Relaxed structures: amorphous Ge23S49.3Se27.7

A learned potential made each cell by melting and quenching, and set its density. DFT then relaxed only the atoms.

A cell of the glass (Ge18S39Se22), relaxed in r2SCAN-D3:
79
Lattice="13.5387 0 0 0 13.5387 0 0 0 13.5387" pbc="T T T"
S 12.981 7.347 0
Se 8.461 9.801 0.131
S 6.127 4.129 0.213
S 5.142 7.74 0.217
S 7.277 11.508 0.926
Se 2.501 3.292 1.185
Ge 7.118 8.139 1.176
S 8.389 6.27 1.318
S 4.709 0.184 1.518
Se 2.952 10.379 1.652
S 1.071 0.233 2.126
Ge 12.714 6.796 2.186
Ge 2.997 1.318 2.394
Se 12.648 4.409 2.373
S 12.803 11.096 2.937
Ge 1.401 11.701 2.894
Se 10.827 7.976 3.027
Ge 7.429 10.942 3.075
S 7.098 2.133 3.154
S 6.64 8.858 3.247
S 0.758 7.726 3.459
Se 9.805 13.182 3.586
S 8.076 3.766 3.902
Se 0.757 4.037 3.994
Ge 12.63 9.129 4.003
S 9.461 11.038 3.99
S 6.217 12.361 4.317
Ge 7.75 0.436 4.51
S 3.578 1.819 4.508
Se 6.644 5.253 4.65
Se 2.599 11.613 4.937
Se 10.897 2.912 5.389
Ge 2.37 0.34 5.627
S 0.178 0.602 5.661
Ge 13.243 2.785 5.749
S 10.1 8.191 6.248
Se 12.161 9.3 6.314
S 7.849 1.154 6.61
S 2.958 7.109 6.795
Ge 10.063 1.313 6.934
S 6.379 7.703 6.919
S 11.038 12.857 6.888
Ge 6.573 5.465 7.046
Se 13.359 5.941 7.442
S 4.693 10.56 7.464
S 3.28 0.409 7.652
Ge 4.487 8.358 7.835
Se 1.098 10.596 7.825
Se 0.368 3.641 7.854
S 8.499 4.997 8.089
S 9.463 8.41 8.096
Se 4.711 4.58 8.251
S 1.482 6.978 8.316
Se 8.725 10.571 8.261
Ge 1.824 12.657 8.763
S 10.281 2.089 9.025
Ge 11.633 12.754 9.054
S 11.689 10.562 9.539
Se 5.885 3.019 9.574
Se 0.058 0.402 9.672
Ge 4.523 10.677 9.683
S 0.145 10.205 9.813
S 4.111 8.497 10.032
S 9.989 0.342 10.088
Ge 7.593 4.574 10.103
S 8.06 10.273 10.386
S 3.015 12.062 10.556
Se 6.418 11.672 10.693
S 6.926 6.54 10.911
S 8.929 3.683 11.691
S 3.581 5.118 11.81
S 4.55 1.411 11.97
Se 10.562 5.049 12.012
Ge 5.545 5.908 12.541
Ge 4.15 3.341 13.06
S 3.782 13.502 13.238
Se 1.603 7.682 13.262
S 1.944 9.853 13.308
Se 9.929 6.945 13.415

A cell of the glass (Ge18S39Se22), relaxed in r2SCAN-D3:
79
Lattice="13.5387 0 0 0 13.5387 0 0 0 13.5387" pbc="T T T"
Ge 3.905 3.309 0.283
Ge 10.298 2.14 0.365
S 12.236 3.219 0.362
S 8.584 6.609 0.363
Se 8.097 8.724 0.589
S 5.601 4.627 1.053
Ge 12.377 8.55 1.076
S 4.201 8.945 1.067
Se 7.133 3.231 1.724
S 2.163 3.759 1.663
S 3.193 12.522 2.022
S 0.739 7.986 2.126
S 6.635 11.458 2.115
S 9.809 1.11 2.283
Ge 4.507 10.73 2.383
Se 1.375 1.94 2.558
Se 10.478 4.849 3.038
Se 10.947 8.569 3.016
S 12.553 12.787 3.166
S 6.648 13.071 3.337
S 0.198 11.215 3.689
Se 12.71 5.071 3.848
S 6.031 6.59 3.796
Ge 12.867 7.47 3.81
Ge 10.226 2.64 3.869
S 4.006 6.262 3.899
Ge 2.294 12.023 4
S 4.747 2.605 4.248
Ge 2.59 2.081 4.578
Se 3.745 10.23 4.567
S 11.67 13.48 4.944
S 12.052 1.945 5.035
Se 7.773 12.226 5.117
Se 8.269 2.77 5.187
S 6.444 8.067 5.182
Ge 4.146 4.497 5.276
Se 2.23 0.079 5.76
S 0.221 8.226 5.753
S 2.077 3.864 5.856
Ge 8.07 0.711 6.302
S 10.004 7.131 6.399
Se 12.452 9.837 6.459
S 5.586 4.888 6.934
Ge 5.586 7.109 7.034
S 10.21 5.282 7.341
Se 3.438 8.07 7.302
S 6.266 1.191 7.511
S 12.191 5.287 7.749
Se 9.831 0.285 7.867
Ge 11.189 8.376 7.86
S 6.855 7.711 8.76
S 9.453 2.167 8.959
S 12.349 6.881 9.081
S 9.999 9.599 9.35
Ge 7.326 1.685 9.419
Se 3.178 7.39 9.53
S 11.457 10.936 9.954
S 3.446 0.824 10.084
Se 13.523 2.647 10.211
Ge 5.298 8.034 10.333
S 6.109 3.237 10.455
S 9.804 4.897 10.903
Se 6.98 13.424 10.932
Ge 2.031 2.078 11.233
S 5.66 10.014 11.323
Se 12.97 10.042 11.26
Ge 5.209 1.384 11.354
S 3.103 3.976 11.835
Se 9.704 6.74 11.831
S 5.574 6.749 12.137
S 0.183 6.208 12.233
Se 10.861 0.456 12.31
Ge 12.821 1.765 12.309
S 1.211 0.81 12.885
Ge 5.884 8.716 13.141
Se 8.452 3.443 13.236
Se 11.997 6.462 13.342
S 4.714 1.256 13.536
Se 12.387 10.638 13.485

A cell of the glass (Ge18S39Se22), relaxed in r2SCAN-D3:
79
Lattice="13.5387 0 0 0 13.5387 0 0 0 13.5387" pbc="T T T"
Ge 9.504 9.692 0.068
Ge 6.805 7.833 0.377
Se 10.579 11.753 0.496
Se 10.464 7.607 0.606
S 10.341 4.024 0.763
Ge 5.361 4.88 1.241
S 7.572 9.714 1.218
Se 11.92 2.799 1.331
Ge 3.122 11.655 1.347
Se 1.605 13.473 1.281
S 5.372 7.006 1.88
S 7.016 3.629 1.995
S 3.327 4.21 1.989
S 2.086 9.801 1.972
Se 5.051 12.196 2.663
Se 10.843 1.058 2.812
S 3.669 2.367 2.781
Se 12.301 12.036 3.524
Ge 0.807 13.304 3.504
Se 5.579 10.103 3.592
S 8.626 6.063 3.976
Ge 7.273 4.327 4.09
Ge 1.633 10.254 4.128
Se 0.643 1.982 4.283
S 12.994 10.094 4.493
S 6.402 1.32 4.607
Ge 11.876 2.038 4.707
Ge 4.609 2.702 4.822
S 2.219 12.275 4.85
S 11.632 4.26 4.876
S 5.313 4.792 5.063
S 7.951 2.524 5.231
S 2.817 8.764 5.304
S 4.539 9.891 5.521
S 7.935 11.461 6.032
Ge 9.127 6.475 6.112
Se 10.142 11.316 6.14
Se 11.208 7.559 6.167
S 3.195 2.11 6.421
S 7.57 7.954 6.696
Se 11.001 1.41 6.813
Ge 11.061 3.794 6.983
S 7.241 12.941 7.226
S 9.102 4.733 7.516
Ge 10.399 9.366 7.502
Se 4.716 1.662 8.064
S 3.679 11.786 8.143
S 12.801 4.388 8.244
S 8.43 8.718 8.4
S 11.966 10.086 8.901
S 5.206 10.799 9.116
Se 1.022 7.605 9.26
Se 6.866 12.272 9.296
S 2.441 12.74 9.393
S 4.438 6.112 9.578
S 3.004 4.625 9.668
Se 3.357 1.294 9.826
Ge 11.837 4.909 10.169
S 10.843 6.901 10.212
Ge 12.534 8.345 10.198
Se 10.531 13.438 10.364
S 10.028 3.669 10.584
Ge 1.534 5.892 10.805
Se 8.874 10 11.329
S 0.73 10.819 11.538
S 13.408 4.748 11.729
Ge 10.416 1.806 11.754
Ge 4.64 6.424 11.782
S 2.65 10.049 11.872
S 5.699 8.341 12.03
Ge 9.378 12.191 12.023
Se 12.945 9.256 12.366
S 7.548 13.387 12.449
S 5.793 4.687 12.586
S 2.601 6.514 12.665
S 3.734 11.545 12.714
Se 12.429 1.414 12.943
Se 8.639 6.48 13.165
Se 8.59 1.638 13.286

A cell of the glass (Ge19S40Se22), relaxed in r2SCAN-D3:
81
Lattice="13.6455 0 0 0 13.6455 0 0 0 13.6455" pbc="T T T"
S 8.041 5.627 0.001
S 8.172 12.984 0.094
S 11.511 6.804 0.276
S 2.745 8.347 0.367
S 2.582 4.103 0.534
Ge 11.922 2.519 0.577
Ge 2.589 13.098 0.968
Se 12.023 0.268 1.306
Ge 7.105 11.423 1.259
Ge 3.516 2.294 1.431
S 8.602 9.749 1.471
Ge 4.036 9.819 1.491
S 8.595 5.609 1.99
Ge 10.84 5.641 2.043
Se 1.69 7.415 2.064
S 1.896 1.052 2.366
S 12.153 3.833 2.375
Ge 2.783 5.325 2.42
S 2.942 11.471 2.494
Se 5.094 5.181 2.853
S 4.966 2.949 3.019
S 8.901 1.551 3.241
Se 5.12 8.54 3.209
Se 6.327 12.326 3.29
Ge 10.945 0.61 3.382
Se 11.394 7.031 3.89
S 1.469 4.577 4.085
S 10.275 12.219 4.055
Ge 8.306 13.266 4.177
Se 12.352 1.803 4.966
S 9.561 6.81 5.149
Se 3.798 9.155 5.086
Se 3.87 0.479 5.748
Se 7.546 9.779 5.836
Se 2.724 4.22 5.889
S 5.969 6.376 6.211
Se 7.732 0.105 6.422
Se 2.18 2.016 6.39
Ge 5.619 8.572 6.51
S 11.913 0.803 6.834
S 10.185 6.191 6.961
Se 11.785 9.868 6.994
S 13.486 13.051 7.044
Se 9.948 3.993 7.206
Ge 7.478 11.581 7.359
S 6.204 3.14 7.515
S 0.427 7.16 7.829
Ge 4.584 0.076 7.971
S 10.036 9.432 8.277
S 1.91 10.248 8.313
Ge 5.614 6.326 8.425
Ge 13.521 9.236 8.547
S 5.577 11.786 8.538
Ge 8.035 3.903 8.628
S 5.151 8.503 8.686
S 9.185 11.192 8.853
S 5.446 1.904 8.994
Se 13.053 12.638 9.199
S 2.871 0.21 9.422
Se 3.914 4.946 9.38
S 7.538 5.907 9.479
S 0.734 6.146 9.595
Ge 1.674 12.005 9.666
Se 8.426 2.247 10.273
S 2.597 6.461 10.338
S 12.79 8.855 10.633
Se 12.251 2.087 10.786
S 10.516 5.433 10.787
S 11.969 10.716 11.249
Ge 10.283 3.276 11.314
S 9.113 8.441 11.565
Se 1.938 11.034 11.834
S 8.493 11.785 12.087
Se 13.501 3.045 12.533
Ge 9.774 6.568 12.566
Ge 9.486 10.02 13.087
S 11.707 10.417 13.246
S 0.972 12.532 13.153
S 9.868 2.915 13.47
Se 4.398 0.618 13.623
S 5.434 10.627 13.614

A cell of the glass (Ge18S39Se22), relaxed in r2SCAN-D3:
79
Lattice="13.5387 0 0 0 13.5387 0 0 0 13.5387" pbc="T T T"
S 4.583 8.288 0.037
Ge 10.036 3.648 0.06
Se 10.94 10.342 0.299
Se 8.365 5.251 0.527
S 4.975 10.22 0.563
Se 12.15 4.516 0.695
S 2.313 12.747 0.678
S 9.646 1.63 0.942
Ge 6.595 3.768 0.971
S 4.952 5.208 1.432
S 1.45 9.288 1.496
S 6.129 13.018 1.538
Ge 3.066 10.859 1.594
S 3.498 1.908 2.292
Se 1.778 5.259 2.347
S 7.095 2.735 2.847
Ge 5.528 1.176 2.855
Ge 3.73 4.03 2.904
Ge 12.147 3.953 2.996
S 6.887 8.079 3.062
S 12.96 11.781 3.423
Se 12.069 1.633 3.508
Se 1.541 8.434 3.509
S 3.36 11.584 3.676
S 4.935 8.063 3.801
S 0.366 4.947 4.003
S 10.367 4.827 4.063
S 11.672 10.181 4.13
S 6.956 10.979 4.347
S 7.866 9.111 4.501
Ge 0.311 10.149 4.594
Ge 4.859 10.188 4.571
S 5.6 0.551 4.983
S 4.444 4.203 5.013
S 12.201 2.109 5.655
Se 1.949 1.435 5.833
Ge 4.207 2.11 5.81
Ge 10.471 3.535 5.881
S 8.457 2.556 6.01
Se 11.284 11.972 6.634
S 11.101 8.123 6.737
S 0.87 10.47 6.74
S 4.399 10.265 6.754
Se 2.559 9.071 6.981
Se 7.758 6.805 7.179
Se 11.161 4.559 7.89
Se 6.626 4.968 7.938
Ge 10.881 10.019 7.918
S 8.38 2.085 8.036
Ge 9.994 6.616 8.013
Se 4.633 2.136 8.137
Ge 2.285 1.704 8.175
S 8.745 0.122 8.325
Se 10.951 13.369 8.505
S 2.165 5.215 8.688
Se 8.747 10.073 8.968
Se 1.479 13.165 9.019
Se 1.046 3.337 9.341
S 1.293 6.628 9.809
S 4.832 8.654 9.856
Se 12.226 9.834 9.893
Se 6.116 5.439 10.29
S 10.085 6.777 10.256
S 6.457 7.542 10.503
Ge 10.125 8.991 10.571
S 1.176 0.071 11.157
S 11.138 1.733 11.212
Se 4.906 12.899 11.27
S 9.946 3.398 11.383
Ge 3.484 8.551 11.636
S 2.031 10.254 11.556
S 2.169 6.724 11.707
Se 8.134 12.835 11.98
Ge 2.768 12.323 12.092
S 9.334 9.453 12.617
Ge 10.109 0.369 12.693
S 5.924 2.52 12.763
Se 11.805 12.241 12.793
Ge 6.269 0.331 13.008

A cell of the glass (Ge18S39Se22), relaxed in r2SCAN-D3:
79
Lattice="13.5387 0 0 0 13.5387 0 0 0 13.5387" pbc="T T T"
Ge 9.704 0.062 0.062
S 10.747 2.042 0.147
S 1.16 9.789 0.098
Ge 6.536 12.089 0.143
Se 9.91 5.564 0.506
S 0.227 4.068 0.641
Se 12.712 10.56 0.559
Ge 7.736 6.165 1.219
Ge 6.537 9.43 1.406
Se 4.285 8.714 1.505
Se 3.287 1.783 1.954
Ge 11.347 1.407 2.197
Ge 1.218 2.826 2.243
S 6.732 11.483 2.298
Se 10.164 12.895 2.28
Se 6.875 4.32 2.391
S 7.85 8.003 2.492
S 13.459 1.048 2.69
S 4.848 5.204 2.729
Se 11.55 8.016 2.87
Se 2.204 10.834 3.644
Ge 3.855 3.387 3.651
S 12.888 6.496 3.672
Ge 3.92 9.234 3.803
S 10.286 2.563 3.91
S 1.717 4.173 3.938
S 11.837 9.811 4.128
S 3.306 7.501 5.046
S 5.788 9.731 4.977
S 11.742 3.215 5.125
Se 11.532 5.523 5.23
S 4.859 2.588 5.335
Se 9.975 10.058 5.302
S 6.679 6.098 5.751
Se 13.273 12.74 5.773
Ge 1.59 11.252 5.886
Ge 5.305 7.824 6.018
Se 0.896 1.185 6.19
Se 3.354 4.523 6.786
S 12.857 5.785 6.988
S 0.727 9.55 7.03
S 3.278 12.113 7.054
S 10.089 9.118 7.272
Ge 5.601 4.983 7.358
S 9.424 5.397 7.837
Ge 1.989 0.129 8.013
S 2.394 6.234 8.003
S 6.57 3.118 8.111
S 5.338 8.29 8.211
S 9.885 1.94 8.381
Ge 11.44 5.065 8.688
Se 10.712 10.702 8.727
S 3.263 1.704 8.917
Ge 8.551 3.649 8.917
S 5.657 6.451 9.125
Ge 0.636 10.473 9.074
Se 11.78 2.758 9.221
S 0.534 12.695 9.397
Se 2.835 5.645 10.043
S 12.239 9.769 9.984
S 2.281 9.549 10.309
Se 0.67 4.576 10.542
S 11.612 6.349 10.568
S 9.78 7.298 10.664
Ge 3.469 1.216 11.073
S 8.692 3.723 11.151
S 4.257 12.683 11.165
Se 5.036 2.786 11.905
Se 1.217 8.43 11.87
Ge 8.771 5.787 11.968
S 10.698 12.318 12.037
S 1.556 1.289 12.218
Ge 1.496 3.491 12.461
S 6.788 6.51 12.744
Se 7.192 10.007 12.738
S 12.571 12.411 12.828
Se 3.635 4.41 12.882
S 7.565 0.423 13.076
Se 4.205 12.37 13.35
